Relaxed crystal structures

Ba2Zn2BrF7 (P21/m), relaxed in r2SCAN:
{"group": "P2_1/m", "cell": {"a": 7.733, "b": 5.837, "c": 9.05, "beta": 107.06}, "sites": [["Ba", "2e", 0.1527, 0.25, 0.405], ["Ba", "2e", 0.1995, 0.25, 0.9267], ["Zn", "2e", 0.6683, 0.25, 0.259], ["Zn", "2e", 0.6862, 0.25, 0.8355], ["Br", "2e", 0.6217, 0.25, 0.5326], ["F", "2e", 0.76, 0.25, 0.0706], ["F", "4f", 0.1276, 0.5078, 0.1557], ["F", "4f", 0.1444, 0.4997, 0.6582], ["F", "4f", 0.4905, 0.003, 0.1621]]}

ZnInF3 (P63/mmc), relaxed in r2SCAN:
{"group": "P6_3/mmc", "cell": {"a": 5.903, "c": 14.37}, "sites": [["In", "2b", 0, 0, 0.25], ["In", "4f", "1/3", "2/3", 0.1052], ["Zn", "2a", 0, 0, 0], ["Zn", "4f", "1/3", "2/3", 0.8492], ["F", "6h", 0.5166, 0.0332, 0.25], ["F", "12k", 0.8364, 0.6728, 0.0819]]}

ZnSnF4 (Pnna), relaxed in r2SCAN:
{"group": "Pnna", "cell": {"a": 5.549, "b": 12.102, "c": 4.936}, "sites": [["Sn", "4c", 0.25, 0, 0.2587], ["Zn", "4d", 0.6412, 0.25, 0.25], ["F", "8e", 0.3853, 0.1896, 0.4977], ["F", "8e", 0.5947, 0.0928, 0.068]]}

ZnGe2F6 (P-3), relaxed in r2SCAN:
{"group": "P-3", "cell": {"a": 4.989, "c": 7.119}, "sites": [["Zn", "1a", 0, 0, 0], ["Ge", "2d", "1/3", "2/3", 0.3162], ["F", "6g", 0.3014, 0.3449, 0.1703]]}

ZnThF6 (R-3m), relaxed in r2SCAN:
{"group": "R-3m", "cell": {"a": 6.8, "c": 7.065}, "sites": [["Th", "3a", 0, 0, 0], ["Zn", "3b", 0, 0, 0.5], ["F", "18h", 0.1256, 0.8744, 0.6849]]}

BaZnClF3 (Cmc21), relaxed in r2SCAN:
{"group": "Cmc2_1", "cell": {"a": 4.759, "b": 14.753, "c": 5.831}, "sites": [["Ba", "4a", 0, 0.1611, 0], ["Zn", "4a", 0, 0.4141, 0.0324], ["Cl", "4a", 0, 0.076, 0.5069], ["F", "4a", 0, 0.3042, 0.2455], ["F", "4a", 0, 0.3251, 0.7664], ["F", "4a", 0, 0.4712, 0.3526]]}

BaZnCl2F2 (Cmc21), relaxed in r2SCAN:
{"group": "Cmc2_1", "cell": {"a": 4.905, "b": 15.053, "c": 6.477}, "sites": [["Ba", "4a", 0, 0.1567, 0.948], ["Zn", "4a", 0, 0.4274, 0.0473], ["Cl", "4a", 0, 0.059, 0.5285], ["F", "4a", 0, 0.31, 0.1934], ["Cl", "4a", 0, 0.3365, 0.7306], ["F", "4a", 0, 0.4676, 0.3533]]}

RaZnCl2F2 (Cmc21), relaxed in r2SCAN:
{"group": "Cmc2_1", "cell": {"a": 5, "b": 15.42, "c": 6.481}, "sites": [["Ra", "4a", 0, 0.153, 0.95], ["Zn", "4a", 0, 0.4269, 0.0434], ["Cl", "4a", 0, 0.0621, 0.5131], ["F", "4a", 0, 0.3151, 0.1975], ["Cl", "4a", 0, 0.3346, 0.7353], ["F", "4a", 0, 0.4717, 0.3468]]}

CsZnF3 (P63/mmc), relaxed in r2SCAN:
{"group": "P6_3/mmc", "cell": {"a": 6.081, "c": 14.624}, "sites": [["Cs", "2b", 0, 0, 0.25], ["Cs", "4f", "1/3", "2/3", 0.0967], ["Zn", "2a", 0, 0, 0], ["Zn", "4f", "1/3", "2/3", 0.848], ["F", "6h", 0.5247, 0.0494, 0.25], ["F", "12k", 0.8338, 0.6676, 0.0784]]}
